V9Ir (C2/m)

The starting structure is a guess, made by putting other elements into another crystal's structure, and relaxing or resizing it with learned potentials.

We optimised the atoms and lattice with plane-wave PBEsol in VASP, keeping the symmetry. For comparison we relaxed it with the machine-learned potential PET-OMat-S and r2SCAN (VASP).

Computing times, on virtual CPUs of a shared Intel Xeon server
Method | k-points | One run
PBEsol (VASP) | 8×8×7 | not given
r2SCAN (VASP) | 8×8×7 | not given
PET-OMat-S | n/a | under 1 s on 1 CPU
PBEsol+DMFT (w2dynamics) | 8×8×8 | 20 min on 16 CPUs
One run is the wall time to compute the 10-atom cell from scratch, at fixed geometry with those k-points, plus any analysis of its bands, orbitals and charges, which differs between methods. DMFT's k-points and times are for primitive cells, which can have fewer atoms, and one run covers its bands and all the iterations of its loop.

The density of states is a broadened average over interpolated bands, and can be 20% or more from the value at the Fermi level itself.

data_V9Ir
_symmetry_space_group_name_H-M 'C2/m'
_symmetry_Int_Tables_number 12
_cell_length_a 12.514
_cell_length_b 4.208
_cell_length_c 5.124
_cell_angle_alpha 90
_cell_angle_beta 106.17
_cell_angle_gamma 90
loop_
_atom_site_label
_atom_site_fract_x
_atom_site_fract_y
_atom_site_fract_z
V1 0 0 0
V2 0.2025 0 0.3004
V3 0.7971 0 0.1975
V4 0.602 0 0.3975
V5 0.4006 0 0.0961
Ir1 0 0 0.5

At 0 K, PET-OMat-S finds no imaginary vibration in a supercell of 80 atoms.

Property | PBEsol | PET-OMat-S | r2SCAN
Formation energy (eV/atom) | −0.227 | −0.228 | n/a
Volume per atom (Å³) | 12.96 | 13.44 | 13.27
Bulk modulus (GPa) | n/a | 196 | n/a
Density of states at E_F (states/eV per atom) | 1.15 | n/a | 1.14

It has no band gap in PBEsol, and the states at the Fermi level are mainly V d. Dynamical mean-field theory (PBEsol+DMFT in w2dynamics; U = 4.9 eV and J = 0.64 eV on V d) describes the paramagnet at 600 K. Such results depend on U and J. The paramagnet is a Fermi liquid. It has a mass enhancement of 1.3 and no large unscreened d moment.